Relaxed structures: R-3m NaYS2(10-14) on Fm-3m CaF2(110)

2 cells of NaYS2(10-14) on 3 of CaF2(110), with [1-210] along [1-10]; the film is strained by +1.9% and −3.1% in the plane and +0.3% along its normal. The learned potential PET-MAD placed the film on the substrate, for up to three pairs of terminations. DFT then relaxed up to 6 Å on each side of the interface, with the rest of the substrate held and the rest of the film rigid, and the same atoms of each slab alone.

The interface (30 Ca, 60 F, 14 Na, 28 S and 14 Y atoms), relaxed in r2SCAN+rVV10:
146
Lattice="3.8374 0 0 0 16.2806 0 0 0 50.4" pbc="T T F"
F 0.003 1.426 6.724
F 0.003 4 6.732
F 0.003 6.853 6.724
F 0.003 9.427 6.732
F 0.003 12.28 6.724
F 0.003 14.854 6.732
Ca 1.921 2.713 6.912
Ca 1.921 8.14 6.912
Ca 1.921 13.567 6.912
Ca 0.001 0 8.583
Ca 0.001 5.427 8.583
Ca 0.001 10.854 8.583
F 1.921 1.349 8.686
F 1.921 4.078 8.688
F 1.921 6.775 8.686
F 1.921 9.505 8.688
F 1.921 12.202 8.686
F 1.921 14.932 8.688
F 0.001 1.355 10.57
Ca 1.919 2.713 10.605
F 0.001 4.071 10.571
F 0.001 6.782 10.57
Ca 1.919 8.14 10.605
F 0.001 9.498 10.571
F 0.001 12.208 10.57
Ca 1.919 13.567 10.605
F 0.001 14.925 10.571
Ca 0 0 12.5
F 1.919 1.357 12.5
F 1.919 4.07 12.5
Ca 0 5.427 12.5
F 1.919 6.784 12.5
F 1.919 9.497 12.5
Ca 0 10.854 12.5
F 1.919 12.21 12.5
F 1.919 14.924 12.5
F 0 1.357 14.418
Ca 1.919 2.713 14.418
F 0 4.07 14.418
F 0 6.784 14.418
Ca 1.919 8.14 14.418
F 0 9.497 14.418
F 0 12.21 14.418
Ca 1.919 13.567 14.418
F 0 14.924 14.418
Ca 0 0 16.337
F 1.919 1.357 16.337
F 1.919 4.07 16.337
Ca 0 5.427 16.337
F 1.919 6.784 16.337
F 1.919 9.497 16.337
Ca 0 10.854 16.337
F 1.919 12.21 16.337
F 1.919 14.924 16.337
F 0 1.357 18.256
Ca 1.919 2.713 18.256
F 0 4.07 18.256
F 0 6.784 18.256
Ca 1.919 8.14 18.256
F 0 9.497 18.256
F 0 12.21 18.256
Ca 1.919 13.567 18.256
F 0 14.924 18.256
F 1.919 6.775 20.147
Ca 0 10.832 20.142
F 1.919 12.174 20.127
F 1.919 14.942 20.121
Ca 0 0.027 20.158
F 1.919 1.379 20.242
F 1.919 4.05 20.213
Ca 0 5.405 20.17
F 1.919 9.487 20.188
F 0 14.855 21.934
F 0 6.808 22
F 0 12.19 22.017
Ca 1.919 13.526 22.019
F 0 4.069 22.12
Ca 1.919 8.113 22.1
F 0 9.499 22.146
F 0 1.354 22.209
Ca 1.919 2.756 22.273
F 1.919 6.766 23.842
F 1.919 14.881 23.784
Ca 0 16.063 23.849
Ca 0 5.524 23.938
Ca 0 10.923 23.907
F 1.919 12.172 23.966
F 1.919 4.188 24.088
F 1.919 9.484 24.287
F 1.919 1.161 24.364
Na 1.918 13.24 26.281
S 0 7.012 26.484
Y 1.918 8.877 26.515
S 0 15.396 26.527
S 0 10.895 26.639
Y 1.918 1.02 26.666
S 0 2.92 26.704
Na 1.918 4.94 26.75
S 1.918 9.098 29.274
S 1.918 1.001 29.38
Na 3.837 6.979 29.408
Y 0 11.034 29.395
Na 3.837 15.105 29.382
Y 0 2.924 29.452
S 1.918 4.851 29.521
S 1.918 12.955 29.455
Na 1.918 0.828 32.237
S 0 2.973 32.167
Y 1.918 4.897 32.236
Na 1.918 8.968 32.237
S 0 11.113 32.167
Y 1.918 13.038 32.236
S 3.836 6.825 32.307
S 3.836 14.965 32.307
S 1.919 4.97 34.989
S 1.919 13.11 34.989
S 1.917 0.682 35.129
Na 3.837 2.825 35.058
Y 3.837 6.895 35.057
S 1.917 8.822 35.129
Na 3.837 10.965 35.058
Y 3.837 15.035 35.057
S 0 6.967 37.81
S 0 15.108 37.81
Y 1.918 0.752 37.878
S 3.836 2.679 37.95
Na 1.918 4.822 37.88
Y 1.918 8.892 37.878
S 3.836 10.819 37.95
Na 1.918 12.962 37.88
S 1.918 0.807 40.627
S 1.918 8.948 40.627
Y 0 2.72 40.715
S 1.918 4.675 40.714
Na 3.836 6.827 40.725
Y 0 10.86 40.715
S 1.918 12.816 40.714
Na 3.836 14.967 40.725
Y 1.92 4.835 43.36
Y 1.92 12.975 43.36
Na 1.922 0.634 43.526
S 0.002 2.873 43.451
Na 1.922 8.774 43.526
S 0.002 11.013 43.451
S 0.002 6.643 43.647
S 0.002 14.783 43.647

The strained slab of R-3m NaYS2(10-14) alone (14 Na, 28 S and 14 Y atoms), relaxed in r2SCAN+rVV10:
56
Lattice="3.8374 0 0 0 16.2806 0 0 0 30.24" pbc="T T F"
S 0.002 7.08 6.533
S 0.003 15.218 6.531
Na 1.921 13.1 6.65
S 0 2.709 6.723
Na 1.924 4.963 6.655
S 0.002 10.852 6.724
Y 1.922 0.751 6.818
Y 1.919 8.894 6.818
Na 3.836 15.037 9.448
S 1.92 0.911 9.463
Y 0.002 2.865 9.46
S 1.92 4.777 9.549
Na 3.836 6.897 9.45
S 1.916 9.055 9.464
Y 0.002 11.008 9.459
S 1.919 12.921 9.55
S 0.001 2.909 12.229
S 0.001 11.05 12.229
Na 1.919 0.764 12.299
Y 1.919 4.834 12.298
Na 1.919 8.904 12.299
Y 1.919 12.974 12.298
S 3.837 6.761 12.369
S 3.837 14.902 12.369
Na 0 2.761 15.12
S 1.919 4.907 15.051
Y 0 6.831 15.119
Na 0 10.902 15.12
S 1.919 13.047 15.051
Y 0 14.972 15.119
S 1.918 0.619 15.19
S 1.918 8.759 15.19
Y 1.919 0.689 17.94
Na 1.919 4.759 17.941
S 0.001 6.904 17.872
Y 1.919 8.829 17.94
Na 1.919 12.899 17.941
S 0.001 15.044 17.872
S 3.837 2.616 18.012
S 3.837 10.756 18.012
S 1.919 0.744 20.688
S 1.919 8.884 20.688
Y 0 2.656 20.777
S 1.918 4.612 20.776
Na 3.836 6.764 20.787
Y 0 10.797 20.777
S 1.918 12.752 20.776
Na 3.836 14.904 20.787
Y 1.92 4.771 23.422
Y 1.92 12.912 23.422
S 0.002 2.81 23.512
S 0.002 10.95 23.512
Na 1.922 0.57 23.588
Na 1.922 8.71 23.588
S 0.002 6.579 23.709
S 0.002 14.72 23.709
